Relaxed structures: I-42d AgInTe2(110) on P4mm BaTiO3(210)

2 cells of AgInTe2(110) on 3 of BaTiO3(210), with [1-10] along [1-20]; the film is strained by −3.2% and −4.5% in the plane and +4.2% along its normal. The learned potential PET-MAD placed the film on the substrate, for up to three pairs of terminations. DFT then relaxed up to 6 Å on each side of the interface, with the rest of the substrate held and the rest of the film rigid, and the same atoms of each slab alone.

The interface (20 Ag, 33 Ba, 20 In, 99 O, 40 Te and 33 Ti atoms), relaxed in r2SCAN+rVV10:
245
Lattice="0 8.891 0 -12.1137 0 0 0 0 56" pbc="T T F"
O -10.15 1.147 6.505
O -6.112 1.147 6.505
O -2.075 1.147 6.505
Ba -8.103 5.435 6.638
Ba -4.065 5.435 6.638
Ba -0.027 5.435 6.638
O -8.145 2.899 7.294
O -4.107 2.899 7.294
O -0.069 2.899 7.294
O -10.139 7.042 7.359
O -6.101 7.042 7.359
O -2.063 7.042 7.359
Ti -10.059 2.573 7.482
Ti -6.021 2.573 7.482
Ti -1.983 2.573 7.482
Ba -12.102 0.02 7.937
Ba -8.064 0.02 7.937
Ba -4.026 0.02 7.937
O -10.158 4.552 8.093
O -6.12 4.552 8.093
O -2.083 4.552 8.093
O -10.14 1.81 9.144
O -6.102 1.81 9.144
O -2.064 1.81 9.144
Ti -10.067 6.312 9.069
O -8.152 6.265 9.101
Ti -6.029 6.312 9.069
O -4.114 6.265 9.101
Ti -1.991 6.312 9.069
O -0.076 6.265 9.101
Ba -12.105 3.605 10.039
Ba -8.067 3.605 10.039
Ba -4.029 3.605 10.039
O -10.159 8.04 9.987
O -6.122 8.04 9.987
O -2.084 8.04 9.987
Ti -9.999 0.859 10.905
O -8.175 0.886 10.867
Ti -5.961 0.859 10.905
O -4.137 0.886 10.867
Ti -1.923 0.859 10.905
O -0.099 0.886 10.867
O -10.143 5.321 10.906
O -6.105 5.321 10.906
O -2.067 5.321 10.906
O -10.139 2.667 11.776
O -6.101 2.667 11.776
O -2.063 2.667 11.776
Ba -12.101 7.113 11.776
Ba -8.063 7.113 11.776
Ba -4.025 7.113 11.776
O -10.139 0 12.665
O -6.101 0 12.665
O -2.063 0 12.665
Ti -10.026 4.446 12.665
O -8.161 4.446 12.665
Ti -5.989 4.446 12.665
O -4.123 4.446 12.665
Ti -1.951 4.446 12.665
O -0.085 4.446 12.665
Ba -12.101 1.778 13.554
Ba -8.063 1.778 13.554
Ba -4.025 1.778 13.554
O -10.139 6.224 13.554
O -6.101 6.224 13.554
O -2.063 6.224 13.554
O -10.139 3.556 14.443
O -6.101 3.556 14.443
O -2.063 3.556 14.443
Ti -10.026 8.002 14.443
O -8.161 8.002 14.443
Ti -5.989 8.002 14.443
O -4.123 8.002 14.443
Ti -1.951 8.002 14.443
O -0.085 8.002 14.443
O -10.139 0.889 15.332
O -6.101 0.889 15.332
O -2.063 0.889 15.332
Ba -12.101 5.335 15.332
Ba -8.063 5.335 15.332
Ba -4.025 5.335 15.332
Ti -10.026 2.667 16.221
O -8.161 2.667 16.221
Ti -5.989 2.667 16.221
O -4.123 2.667 16.221
Ti -1.951 2.667 16.221
O -0.085 2.667 16.221
O -10.139 7.113 16.221
O -6.101 7.113 16.221
O -2.063 7.113 16.221
Ba -12.101 0 17.111
Ba -8.063 0 17.111
Ba -4.025 0 17.111
O -10.139 4.446 17.111
O -6.101 4.446 17.111
O -2.063 4.446 17.111
O -10.139 1.778 18
O -6.101 1.778 18
O -2.063 1.778 18
Ti -10.026 6.224 18
O -8.161 6.224 18
Ti -5.989 6.224 18
O -4.123 6.224 18
Ti -1.951 6.224 18
O -0.085 6.224 18
Ba -12.101 3.556 18.889
Ba -8.063 3.556 18.889
Ba -4.025 3.556 18.889
O -10.139 8.002 18.889
O -6.101 8.002 18.889
O -2.063 8.002 18.889
Ti -10.026 0.889 19.778
O -8.161 0.889 19.778
Ti -5.989 0.889 19.778
O -4.123 0.889 19.778
Ti -1.951 0.889 19.778
O -0.085 0.889 19.778
O -10.139 5.335 19.778
O -6.101 5.335 19.778
O -2.063 5.335 19.778
O -10.156 2.702 20.741
O -6.111 2.698 20.697
O -2.064 2.71 20.678
Ba -8.054 7.158 20.693
Ba -4.009 7.151 20.72
Ba -0.013 7.183 20.712
Ti -10.05 4.549 21.426
O -10.146 0.046 21.456
O -6.111 0.038 21.49
O -2.061 0.059 21.5
Ti -5.987 4.495 21.535
Ti -1.917 4.489 21.539
O -8.215 4.412 21.648
O -4.16 4.428 21.631
O -0.054 4.412 21.621
Ba -8.079 1.705 22.347
Ba -4.048 1.675 22.344
O -10.174 6.118 22.442
O -2.054 6.185 22.444
Ba -12.056 1.718 22.482
O -6.116 6.169 22.482
O -8.131 7.909 23.219
O -4.194 7.974 23.327
O -0.044 7.988 23.292
O -2.032 3.564 23.394
O -6.209 3.573 23.495
Ti -10.001 7.888 23.495
Ti -6.051 7.926 23.464
Ti -1.872 7.982 23.545
O -6.144 0.916 24.135
O -9.926 0.85 24.187
O -1.967 0.905 24.233
O -10.27 3.467 24.222
Ba -4.009 5.495 24.312
Ba -0.034 5.346 24.38
Ba -8.146 5.351 24.414
Ti -6.053 2.476 24.927
Ti -2.362 2.551 24.886
O -4.172 2.783 25.024
O -10.094 6.988 24.953
O -6.243 7.117 25.103
O -1.967 7.058 25.059
Ti -9.676 2.197 25.296
O -7.896 2.644 25.534
O -1.367 3.393 26.088
Ag -0.798 7.52 27.012
Te -4.665 0.655 27.322
Te -11.128 0.804 27.277
In -6.178 7.249 27.262
Te -5.059 4.798 27.491
Te -10.915 5.365 27.607
In -0.365 3.11 27.919
Ag -6.51 2.55 28.026
Te -7.834 7.615 29.634
Ag -9.891 0.565 29.726
Te -1.855 7.435 29.706
Ag -3.707 5.427 29.809
In -3.545 0.731 29.895
Te -8.288 2.865 30.011
Te -2.145 3.123 30.007
In -9.457 5.405 29.974
Te -5.015 0.697 32.249
Te -11.083 0.761 32.229
In -6.624 2.948 32.239
Ag -0.606 2.956 32.228
Te -11.072 5.142 32.249
Te -5.026 5.207 32.229
Ag -6.662 7.401 32.228
In -0.567 7.394 32.239
In -9.653 0.723 34.627
Ag -3.634 0.736 34.636
Te -1.984 2.92 34.617
Te -8.059 2.983 34.636
Ag -9.691 5.181 34.636
In -3.596 5.169 34.627
Te -8.041 7.365 34.617
Te -2.002 7.429 34.636
Te -11.072 0.697 37.034
Te -5.026 0.761 37.014
In -0.567 2.948 37.025
Ag -6.662 2.956 37.013
Te -5.015 5.142 37.034
Te -11.083 5.207 37.014
In -6.624 7.394 37.025
Ag -0.606 7.401 37.013
Ag -9.691 0.736 39.421
In -3.596 0.723 39.413
Te -8.041 2.92 39.403
Te -2.002 2.983 39.422
In -9.653 5.169 39.413
Ag -3.634 5.181 39.421
Te -8.059 7.429 39.422
Te -1.984 7.365 39.403
Te -5.015 0.697 41.82
Te -11.083 0.761 41.8
In -6.624 2.948 41.81
Ag -0.606 2.956 41.798
Te -11.072 5.142 41.82
Te -5.026 5.207 41.8
Ag -6.662 7.401 41.798
In -0.567 7.394 41.81
In -9.653 0.723 44.198
Ag -3.634 0.736 44.206
Te -1.984 2.92 44.188
Te -8.059 2.983 44.207
Ag -9.691 5.181 44.206
In -3.596 5.169 44.198
Te -8.041 7.365 44.188
Te -2.002 7.429 44.207
Te -11.232 0.62 46.476
Te -5.106 0.963 46.516
Te -5.175 5.065 46.476
Te -11.163 5.409 46.516
In -0.485 3.042 46.556
In -6.541 7.488 46.556
Ag -7.136 3.001 46.887
Ag -1.08 7.447 46.887
Ag -9.136 0.922 48.151
Ag -3.079 5.367 48.151
In -2.99 0.61 48.265
In -9.047 5.055 48.265
Te -1.813 3 49
Te -7.87 7.446 49
Te -7.97 2.936 49.519
Te -1.913 7.381 49.519

The strained slab of I-42d AgInTe2(110) alone (20 Ag, 20 In and 40 Te atoms), relaxed in r2SCAN+rVV10:
80
Lattice="0 8.891 0 -12.1137 0 0 0 0 35.84" pbc="T T F"
Te -10.988 0.755 6.632
Te -4.93 5.201 6.633
Te -4.818 0.822 7.124
Te -10.875 5.267 7.124
In -12.079 2.884 7.835
In -6.023 7.329 7.835
Ag -6.048 3.16 7.973
Ag -12.105 7.605 7.973
Ag -10.1 0.793 9.234
Ag -4.043 5.238 9.234
In -3.483 0.85 9.57
Te -8.148 2.881 9.641
Te -2.04 3.226 9.628
In -9.539 5.295 9.57
Te -2.091 7.327 9.641
Te -8.098 7.671 9.629
Te -4.972 0.727 11.949
Te -11.04 0.792 11.93
In -6.581 2.979 11.94
Ag -0.563 2.986 11.928
Te -11.029 5.173 11.949
Te -4.984 5.237 11.93
Ag -6.62 7.432 11.928
In -0.524 7.424 11.94
In -9.61 0.754 14.328
Ag -3.591 0.766 14.336
Te -8.016 3.014 14.337
Te -1.941 2.95 14.318
Ag -9.648 5.212 14.336
In -3.553 5.199 14.328
Te -7.998 7.396 14.318
Te -1.959 7.459 14.337
Te -11.029 0.727 16.735
Te -4.984 0.792 16.715
Ag -6.62 2.986 16.714
In -0.524 2.979 16.725
Te -11.04 5.237 16.715
Te -4.972 5.173 16.735
In -6.581 7.424 16.725
Ag -0.563 7.432 16.714
Ag -9.648 0.766 19.122
In -3.553 0.754 19.113
Te -7.998 2.95 19.103
Te -1.959 3.014 19.122
In -9.61 5.199 19.113
Ag -3.591 5.212 19.122
Te -1.941 7.396 19.103
Te -8.016 7.459 19.122
Te -4.972 0.727 21.52
Te -11.04 0.792 21.5
In -6.581 2.979 21.511
Ag -0.563 2.986 21.499
Te -11.029 5.173 21.52
Te -4.984 5.237 21.5
Ag -6.62 7.432 21.499
In -0.524 7.424 21.511
In -9.61 0.754 23.898
Ag -3.591 0.766 23.907
Te -8.016 3.014 23.907
Te -1.941 2.95 23.889
Ag -9.648 5.212 23.907
In -3.553 5.199 23.898
Te -7.998 7.396 23.889
Te -1.959 7.459 23.907
Te -11.189 0.651 26.177
Te -5.063 0.994 26.217
Te -5.132 5.096 26.177
Te -11.12 5.439 26.217
In -0.442 3.073 26.257
In -6.499 7.519 26.257
Ag -7.094 3.032 26.587
Ag -1.037 7.477 26.587
Ag -9.093 0.953 27.851
Ag -3.036 5.398 27.851
In -2.947 0.641 27.966
In -9.004 5.086 27.966
Te -1.77 3.031 28.7
Te -7.827 7.476 28.7
Te -7.927 2.966 29.219
Te -1.87 7.412 29.219

The interface (20 Ag, 33 Ba, 20 In, 99 O, 40 Te and 33 Ti atoms), relaxed in r2SCAN+rVV10:
245
Lattice="0 8.891 0 -12.1137 0 0 0 0 57.6" pbc="T T F"
O -8.236 2.6 7.109
O -4.198 2.6 7.109
O -0.16 2.6 7.109
Ti -10.056 2.871 7.541
Ti -6.018 2.871 7.541
Ti -1.98 2.871 7.541
O -10.118 7.292 7.552
O -6.081 7.292 7.552
O -2.043 7.292 7.552
Ba -8.084 8.812 8.189
Ba -4.046 8.812 8.189
Ba -0.008 8.812 8.189
O -10.139 4.438 8.287
O -6.101 4.438 8.287
O -2.063 4.438 8.287
O -10.162 1.781 8.942
O -6.124 1.781 8.942
O -2.086 1.781 8.942
Ti -10.031 6.333 8.997
Ti -5.993 6.333 8.997
Ti -1.955 6.333 8.997
O -8.168 6.262 9.222
O -4.13 6.262 9.222
O -0.092 6.262 9.222
Ba -12.109 3.646 10.129
Ba -8.071 3.646 10.129
Ba -4.033 3.646 10.129
O -10.164 8.058 10.1
O -6.126 8.058 10.1
O -2.088 8.058 10.1
O -8.183 0.906 10.893
O -4.145 0.906 10.893
O -0.107 0.906 10.893
Ti -10.019 0.82 11.03
Ti -5.981 0.82 11.03
Ti -1.944 0.82 11.03
O -10.146 5.273 11.043
O -6.108 5.273 11.043
O -2.07 5.273 11.043
O -10.153 2.625 11.816
O -6.115 2.625 11.816
O -2.077 2.625 11.816
Ba -12.102 7.054 11.811
Ba -8.065 7.054 11.811
Ba -4.027 7.054 11.811
O -10.139 0 12.743
O -6.101 0 12.743
O -2.063 0 12.743
Ti -10.026 4.446 12.743
O -8.161 4.446 12.743
Ti -5.989 4.446 12.743
O -4.123 4.446 12.743
Ti -1.951 4.446 12.743
O -0.085 4.446 12.743
Ba -12.101 1.778 13.633
Ba -8.063 1.778 13.633
Ba -4.025 1.778 13.633
O -10.139 6.224 13.633
O -6.101 6.224 13.633
O -2.063 6.224 13.633
O -10.139 3.556 14.522
O -6.101 3.556 14.522
O -2.063 3.556 14.522
Ti -10.026 8.002 14.522
O -8.161 8.002 14.522
Ti -5.989 8.002 14.522
O -4.123 8.002 14.522
Ti -1.951 8.002 14.522
O -0.085 8.002 14.522
O -10.139 0.889 15.411
O -6.101 0.889 15.411
O -2.063 0.889 15.411
Ba -12.101 5.335 15.411
Ba -8.063 5.335 15.411
Ba -4.025 5.335 15.411
Ti -10.026 2.667 16.3
O -8.161 2.667 16.3
Ti -5.989 2.667 16.3
O -4.123 2.667 16.3
Ti -1.951 2.667 16.3
O -0.085 2.667 16.3
O -10.139 7.113 16.3
O -6.101 7.113 16.3
O -2.063 7.113 16.3
Ba -12.101 0 17.189
Ba -8.063 0 17.189
Ba -4.025 0 17.189
O -10.139 4.446 17.189
O -6.101 4.446 17.189
O -2.063 4.446 17.189
O -10.139 1.778 18.078
O -6.101 1.778 18.078
O -2.063 1.778 18.078
Ti -10.026 6.224 18.078
O -8.161 6.224 18.078
Ti -5.989 6.224 18.078
O -4.123 6.224 18.078
Ti -1.951 6.224 18.078
O -0.085 6.224 18.078
Ba -12.101 3.556 18.967
Ba -8.063 3.556 18.967
Ba -4.025 3.556 18.967
O -10.139 8.002 18.967
O -6.101 8.002 18.967
O -2.063 8.002 18.967
Ti -10.026 0.889 19.856
O -8.161 0.889 19.856
Ti -5.989 0.889 19.856
O -4.123 0.889 19.856
Ti -1.951 0.889 19.856
O -0.085 0.889 19.856
O -10.139 5.335 19.856
O -6.101 5.335 19.856
O -2.063 5.335 19.856
O -10.134 2.695 20.749
O -2.07 2.68 20.727
O -6.111 2.699 20.77
Ba -12.112 7.136 20.761
Ba -8.069 7.139 20.761
Ba -4.013 7.132 20.763
O -10.141 0.046 21.603
O -6.101 0.05 21.615
O -2.07 0.024 21.598
Ti -10.006 4.475 21.597
Ti -5.968 4.471 21.589
Ti -1.92 4.481 21.618
O -4.153 4.449 21.668
O -8.17 4.452 21.68
O -0.088 4.452 21.661
Ba -8.072 1.731 22.488
Ba -4.014 1.726 22.481
Ba -0.003 1.737 22.487
O -10.148 6.205 22.512
O -6.125 6.209 22.525
O -2.089 6.174 22.534
O -2.068 3.503 23.365
O -10.151 3.568 23.425
Ti -10.074 7.908 23.448
O -8.148 7.981 23.398
O -4.126 7.971 23.418
O -0.071 7.989 23.406
O -6.096 3.606 23.493
Ti -6.008 7.868 23.451
Ti -1.978 7.947 23.48
O -10.162 0.809 24.441
O -2.124 0.775 24.388
O -6.114 0.847 24.493
Ba -12.111 5.308 24.537
Ba -8.089 5.314 24.553
Ba -3.983 5.32 24.568
Ti -10.037 2.69 25.023
Ti -5.981 2.662 25.034
Ti -1.982 2.728 25.04
O -8.164 2.527 25.149
O -10.158 7.147 25.1
O -6.088 7.138 25.129
O -2.048 7.168 25.131
O -0.117 2.398 25.155
O -4.114 2.499 25.163
Ba -8.101 8.76 25.916
O -2.04 4.208 25.98
Ba -4.019 8.791 26.024
Ba -0.014 8.794 25.992
O -10.332 4.019 26.184
O -6.135 3.898 26.422
Ag -11.605 3.41 27.867
Te -2.025 2.291 28.227
Te -8.713 6.19 28.226
In -6.948 4.088 28.294
Te -2.326 6.448 28.486
Te -8.642 1.825 28.646
Ag -7.518 8.236 29.501
In -1.543 8.861 29.599
Ag -3.472 1.903 30.627
Te -5.416 3.928 30.727
Te -11.565 4.276 30.773
Ag -9.552 6.203 30.811
In -3.768 6.156 30.862
Te -5.226 8.591 30.91
In -10.023 2.023 31.044
Te -11.298 8.449 30.97
Te -2.31 1.937 33.252
Te -8.378 2.002 33.272
Ag -6.731 4.188 33.251
In -0.712 4.196 33.263
Te -8.367 6.383 33.252
Te -2.322 6.447 33.272
In -6.769 8.641 33.263
Ag -0.674 8.634 33.251
Te -5.353 4.224 35.641
Te -11.41 8.67 35.641
Ag -9.76 1.963 35.659
In -3.74 1.975 35.651
Te -11.392 4.161 35.66
In -9.797 6.421 35.651
Ag -3.703 6.408 35.659
Te -5.335 8.606 35.66
Te -8.367 1.937 38.038
In -6.769 4.196 38.048
Ag -0.674 4.188 38.037
Te -2.31 6.383 38.038
Ag -6.731 8.634 38.037
In -0.712 8.641 38.048
Te -2.322 2.002 38.058
Te -8.378 6.447 38.058
In -9.797 1.975 40.436
Ag -3.703 1.963 40.444
Te -11.41 4.224 40.426
Te -5.335 4.161 40.445
Ag -9.76 6.408 40.444
In -3.74 6.421 40.436
Te -11.392 8.606 40.445
Te -5.353 8.67 40.426
Te -2.31 1.937 42.823
Te -8.378 2.002 42.843
Ag -6.731 4.188 42.822
In -0.712 4.196 42.834
Te -8.367 6.383 42.823
Te -2.322 6.447 42.843
In -6.769 8.641 42.834
Ag -0.674 8.634 42.822
Ag -9.76 1.963 45.23
In -3.74 1.975 45.221
Te -11.392 4.161 45.23
Te -5.353 4.224 45.212
In -9.797 6.421 45.221
Ag -3.703 6.408 45.23
Te -5.335 8.606 45.23
Te -11.41 8.67 45.212
Te -8.287 1.735 47.539
Te -2.162 2.079 47.5
Te -2.231 6.18 47.539
Te -8.219 6.524 47.5
In -6.852 4.101 47.58
In -0.795 8.547 47.58
Ag -0.2 4.143 47.91
Ag -6.257 8.588 47.91
Ag -4.257 1.777 49.174
Ag -10.314 6.222 49.174
In -10.403 2.088 49.289
In -4.346 6.534 49.289
Te -5.524 4.144 50.023
Te -11.581 8.589 50.023
Te -11.481 4.208 50.542
Te -5.424 8.654 50.542
